Relaxed crystal structures

Sc2ZnN (Cmcm), relaxed in r2SCAN:
{"group": "Cmcm", "cell": {"a": 3.181, "b": 17.016, "c": 4.449}, "sites": [["Sc", "4c", 0, 0.1076, 0.25], ["Sc", "4c", 0, 0.2903, 0.25], ["Zn", "4c", 0, 0.4604, 0.25], ["N", "4c", 0, 0.7007, 0.25]]}

Sc2ZnN (P63/mmc), relaxed in r2SCAN:
{"group": "P6_3/mmc", "cell": {"a": 3.21, "c": 14.134}, "sites": [["Sc", "4f", "1/3", "2/3", 0.0882], ["Zn", "2d", "1/3", "2/3", 0.75], ["N", "2a", 0, 0, 0]]}

Sc2ZnN (Cmcm), relaxed in PBEsol:
{"group": "Cmcm", "cell": {"a": 3.145, "b": 16.91, "c": 4.421}, "sites": [["Sc", "4c", 0, 0.108, 0.25], ["Sc", "4c", 0, 0.2901, 0.25], ["Zn", "4c", 0, 0.4601, 0.25], ["N", "4c", 0, 0.6998, 0.25]]}

Hf4ZnN2 (Cmcm), relaxed in r2SCAN:
{"group": "Cmcm", "cell": {"a": 3.303, "b": 11.042, "c": 11.413}, "sites": [["Hf", "4a", 0, 0, 0], ["Hf", "4c", 0, 0.4229, 0.25], ["Hf", "8f", 0, 0.2618, 0.6072], ["Zn", "4c", 0, 0.1107, 0.25], ["N", "8f", 0, 0.3668, 0.0611]]}

Hf4ZnN2 (P63/mmc), relaxed in r2SCAN:
{"group": "P6_3/mmc", "cell": {"a": 3.23, "c": 24.052}, "sites": [["Hf", "4f", "1/3", "2/3", 0.0539], ["Hf", "4f", "1/3", "2/3", 0.6582], ["Zn", "2c", "1/3", "2/3", 0.25], ["N", "4e", 0, 0, 0.1079]]}
